Relaxed structures: amorphous Si0.6La0.4O1.31N0.33 on 4H-SiC

The learned potential PET-MAD made the insulator by melting and quenching. DFT then relaxed each cell, the stacks only partly.

A periodic stack with two interfaces, and hydrogen caps where the channel is cut (C120H24La15N15O58Si143), relaxed in r2SCAN:
375
Lattice="9.2284 5.328 0 -9.2284 5.328 0 0 0 45.6904" pbc="T T T"
Si -0.047 5.356 -0.001
Si -1.519 7.974 0.024
Si 1.549 7.955 0.029
Si -3.069 5.33 0.08
Si 1.547 2.67 0.371
C -3.05 1.769 0.527
C 0.02 1.738 0.611
C -7.653 4.426 0.613
C -4.625 4.447 0.569
C -1.532 4.414 0.634
C 4.622 4.447 0.632
C 1.522 4.465 0.582
C -6.13 7.103 0.583
C 3.101 7.093 0.631
C -1.51 9.762 0.602
C -3.075 7.103 0.667
C 0.002 7.095 0.669
Si -3.075 1.776 2.46
Si -0.004 1.764 2.536
Si -7.68 4.435 2.491
Si -4.624 4.437 2.483
Si -1.54 4.433 2.507
Si 4.621 4.447 2.499
Si 1.533 4.454 2.538
Si -6.141 7.096 2.532
Si -3.074 7.108 2.522
Si -0.007 7.103 2.526
Si 3.091 7.103 2.499
Si -1.53 9.762 2.496
C -1.538 0.888 3.142
C 1.538 0.888 3.142
C -6.152 3.552 3.142
C -3.076 3.552 3.142
C 0 3.552 3.142
C 3.076 3.552 3.142
C 6.152 3.552 3.142
C -4.614 6.216 3.142
C -1.538 6.216 3.142
C 1.538 6.216 3.142
C 4.614 6.216 3.142
C 0 8.88 3.142
Si -1.538 0.888 5.036
Si 1.538 0.888 5.036
Si -6.152 3.552 5.036
Si -3.076 3.552 5.036
Si 0 3.552 5.036
Si 3.076 3.552 5.036
Si 6.152 3.552 5.036
Si -4.614 6.216 5.036
Si -1.538 6.216 5.036
Si 1.538 6.216 5.036
Si 4.614 6.216 5.036
Si 0 8.88 5.036
C -3.076 1.776 5.666
C 0 1.776 5.666
C 3.076 1.776 5.666
C -7.69 4.44 5.666
C -4.614 4.44 5.666
C -1.538 4.44 5.666
C 1.538 4.44 5.666
C 4.614 4.44 5.666
C 7.69 4.44 5.666
C -3.076 7.104 5.666
C 0 7.104 5.666
C 3.076 7.104 5.666
Si -3.076 1.776 7.554
Si 0 1.776 7.554
Si 3.076 1.776 7.554
Si -7.69 4.44 7.554
Si -4.614 4.44 7.554
Si -1.538 4.44 7.554
Si 1.538 4.44 7.554
Si 4.614 4.44 7.554
Si 7.69 4.44 7.554
Si -3.076 7.104 7.554
Si 0 7.104 7.554
Si 3.076 7.104 7.554
C 0 0 8.178
C -4.614 2.664 8.178
C -1.538 2.664 8.178
C 1.538 2.664 8.178
C 4.614 2.664 8.178
C -6.152 5.328 8.178
C -3.076 5.328 8.178
C 0 5.328 8.178
C 3.076 5.328 8.178
C 6.152 5.328 8.178
C -1.538 7.992 8.178
C 1.538 7.992 8.178
Si 0 0 10.071
Si -4.614 2.664 10.071
Si -1.538 2.664 10.071
Si 1.538 2.664 10.071
Si 4.614 2.664 10.071
Si -6.152 5.328 10.071
Si -3.076 5.328 10.071
Si 0 5.328 10.071
Si 3.076 5.328 10.071
Si 6.152 5.328 10.071
Si -1.538 7.992 10.071
Si 1.538 7.992 10.071
C -3.076 1.776 10.702
C 0 1.776 10.702
C 3.076 1.776 10.702
C -7.69 4.44 10.702
C -4.614 4.44 10.702
C -1.538 4.44 10.702
C 1.538 4.44 10.702
C 4.614 4.44 10.702
C 7.69 4.44 10.702
C -3.076 7.104 10.702
C 0 7.104 10.702
C 3.076 7.104 10.702
H -3.076 1.776 11.772
H 0 1.776 11.772
H 3.076 1.776 11.772
H -7.69 4.44 11.772
H -4.614 4.44 11.772
H -1.538 4.44 11.772
H 1.538 4.44 11.772
H 4.614 4.44 11.772
H 7.69 4.44 11.772
H -3.076 7.104 11.772
H 0 7.104 11.772
H 3.076 7.104 11.772
H -3.076 1.776 15.632
H 0 1.776 15.632
H 3.076 1.776 15.632
H -7.69 4.44 15.632
H -4.614 4.44 15.632
H -1.538 4.44 15.632
H 1.538 4.44 15.632
H 4.614 4.44 15.632
H 7.69 4.44 15.632
H -3.076 7.104 15.632
H 0 7.104 15.632
H 3.076 7.104 15.632
C -3.076 1.776 16.702
C 0 1.776 16.702
C 3.076 1.776 16.702
C -7.69 4.44 16.702
C -4.614 4.44 16.702
C -1.538 4.44 16.702
C 1.538 4.44 16.702
C 4.614 4.44 16.702
C 7.69 4.44 16.702
C -3.076 7.104 16.702
C 0 7.104 16.702
C 3.076 7.104 16.702
Si 0 0 17.333
Si -4.614 2.664 17.333
Si -1.538 2.664 17.333
Si 1.538 2.664 17.333
Si 4.614 2.664 17.333
Si -6.152 5.328 17.333
Si -3.076 5.328 17.333
Si 0 5.328 17.333
Si 3.076 5.328 17.333
Si 6.152 5.328 17.333
Si -1.538 7.992 17.333
Si 1.538 7.992 17.333
C 0 0 19.227
C -4.614 2.664 19.227
C -1.538 2.664 19.227
C 1.538 2.664 19.227
C 4.614 2.664 19.227
C -6.152 5.328 19.227
C -3.076 5.328 19.227
C 0 5.328 19.227
C 3.076 5.328 19.227
C 6.152 5.328 19.227
C -1.538 7.992 19.227
C 1.538 7.992 19.227
Si -3.076 1.776 19.85
Si 0 1.776 19.85
Si 3.076 1.776 19.85
Si -7.69 4.44 19.85
Si -4.614 4.44 19.85
Si -1.538 4.44 19.85
Si 1.538 4.44 19.85
Si 4.614 4.44 19.85
Si 7.69 4.44 19.85
Si -3.076 7.104 19.85
Si 0 7.104 19.85
Si 3.076 7.104 19.85
C -3.076 1.776 21.738
C 0 1.776 21.738
C 3.076 1.776 21.738
C -7.69 4.44 21.738
C -4.614 4.44 21.738
C -1.538 4.44 21.738
C 1.538 4.44 21.738
C 4.614 4.44 21.738
C 7.69 4.44 21.738
C -3.076 7.104 21.738
C 0 7.104 21.738
C 3.076 7.104 21.738
Si -1.538 0.888 22.369
Si 1.538 0.888 22.369
Si -6.152 3.552 22.369
Si -3.076 3.552 22.369
Si 0 3.552 22.369
Si 3.076 3.552 22.369
Si 6.152 3.552 22.369
Si -4.614 6.216 22.369
Si -1.538 6.216 22.369
Si 1.538 6.216 22.369
Si 4.614 6.216 22.369
Si 0 8.88 22.369
C -1.538 0.888 24.262
C 1.538 0.888 24.262
C -6.152 3.552 24.262
C -3.076 3.552 24.262
C 0 3.552 24.262
C 3.076 3.552 24.262
C 6.152 3.552 24.262
C -4.614 6.216 24.262
C -1.538 6.216 24.262
C 1.538 6.216 24.262
C 4.614 6.216 24.262
C 0 8.88 24.262
Si 0.007 1.776 24.881
Si -4.615 4.434 24.94
Si -1.542 4.448 24.896
Si 1.534 4.437 24.886
Si 4.604 4.441 24.899
Si 7.689 4.44 24.872
Si -6.153 7.097 24.923
Si -3.077 7.103 24.865
Si -0.001 7.103 24.872
Si 3.091 7.107 24.9
Si 6.142 7.107 24.872
Si 1.526 9.763 24.93
C 0.012 1.793 26.746
C 7.666 4.439 26.737
C -3.079 7.112 26.723
C -0.01 7.098 26.745
C 6.139 7.11 26.728
C 1.52 4.438 26.755
C 4.575 4.445 26.821
C -1.559 4.467 26.814
C 3.117 7.112 26.789
C -4.622 4.428 26.9
C -6.159 7.088 26.856
C 1.491 9.743 26.882
Si -1.542 2.673 27.302
Si 6.131 5.335 27.334
Si -1.539 8.002 27.324
Si 1.523 2.682 27.428
Si -0.004 5.333 27.393
Si 3.025 5.345 27.419
Si -3.089 5.373 27.437
Si 9.148 5.371 27.449
Si 1.548 7.909 27.378
Si -4.601 7.992 27.391
Si -6.194 5.296 27.525
Si 4.659 7.959 27.536
O -1.602 2.542 28.914
O 0.098 5.427 29.025
O 2.79 5.438 29.03
O 6.221 5.483 28.966
O 1.552 7.585 29.012
O -1.633 7.946 28.999
O -4.332 7.952 29.032
O 1.519 2.739 29.059
N 8.876 5.504 29.142
O -3.086 5.689 29.09
O -6.326 5.181 29.157
O 4.801 7.87 29.201
Si -1.739 1.038 29.573
Si -2.96 7.258 29.669
Si 1.412 5.947 29.887
La 0.944 9.389 30.363
Si 1.54 3.082 30.643
Si 5.164 7.413 30.78
O 1.586 4.672 30.991
N -2.372 1.494 31.105
La -5.244 5.701 31.151
O 0.824 6.957 31.2
O 0.218 2.428 31.309
O 2.919 2.54 31.309
O 4.227 6.204 31.284
N -3.184 7.348 31.306
O -4.372 3.402 31.712
Si -1.127 2.093 32.151
La 4.339 4.189 32.154
N -7.164 5.019 32.317
Si 0.254 7.217 32.709
O -0.101 8.826 32.694
Si -2.667 7.199 32.897
O -0.579 0.728 33.056
N -1.733 3.332 33.104
N -1.162 6.319 33.22
Si -8.495 4.933 33.288
O -2.897 8.693 33.539
O -3.841 6.132 33.569
Si -0.94 4.617 33.803
O 1.47 7.033 33.816
O 0.713 4.583 33.884
La -4.174 3.442 34.028
O 5.118 6.349 34.244
N 3.339 2.307 34.672
Si 1.432 5.718 34.774
O 0.653 10.092 34.901
La 7.29 5.231 34.987
Si -4.644 6.583 34.992
O 2.901 5.193 35.239
O -1.334 4.329 35.42
Si 4.183 6.229 35.604
O -4.963 5.159 35.724
O -3.433 7.285 35.835
O 3.499 7.67 35.881
Si 2.581 2.764 36.04
O 0.965 2.909 36.021
O 0.559 6.17 36.076
O -1.162 8.688 36.321
Si -0.609 3.219 36.427
O -1.46 1.877 36.587
O 5.217 5.594 36.656
La 1.274 8.722 36.758
Si -2.341 7.754 36.875
Si -0.205 5.855 37.536
N 3.231 2.768 37.558
O -1.759 6.392 37.555
O -0.324 4.218 37.76
O -3.099 8.652 38.018
La -5.197 5.193 38.288
O -7.771 5.199 38.393
Si 4.571 3.007 38.628
N 0.648 6.79 38.567
O -3.995 3.109 38.788
La 6.175 6.042 38.755
O 4.279 4.418 39.391
O 8.201 4.845 39.363
La 1.689 3.554 39.481
N -4.44 6.907 39.509
Si 0.405 0.277 39.623
O 0.078 1.885 39.815
N 2.767 7.993 39.891
Si 1.463 6.955 40.046
Si -4.854 2.855 40.163
La -1.718 7.852 40.286
O 1.888 5.498 40.676
O 5.213 6.97 40.927
O -4.759 4.232 41.108
O -8.154 5.284 41.087
O 0.436 7.659 41.122
O 2.537 2.814 41.575
N 5.996 3.492 41.711
O -1.963 5.926 41.873
La 3.896 4.933 42.036
La -4.831 6.675 41.99
La 2.1 8.943 42.404
La -2.957 3.328 42.581
La 0.611 1.715 42.686
Si -1.588 6.234 43.407
Si -3.017 8.802 43.372
N -1.23 2.651 43.871
O -6.198 5.481 43.912
O -4.637 2.742 43.976
N 4.761 2.757 43.953
O 6.224 5.037 44.011
O -9.03 5.277 44.012
O 3.022 5.313 44.044
N -1.657 7.863 43.963
O -2.918 5.389 44.095
O -0.274 5.511 44.051
O 1.486 7.849 44.136
Si -1.477 2.654 45.549
Si 4.641 2.689 45.639
Si -6.161 5.332 45.558
Si 3.105 5.34 45.638
Si 4.607 7.986 45.611
Si 0.053 10.592 45.625
Si 6.171 5.299 45.662
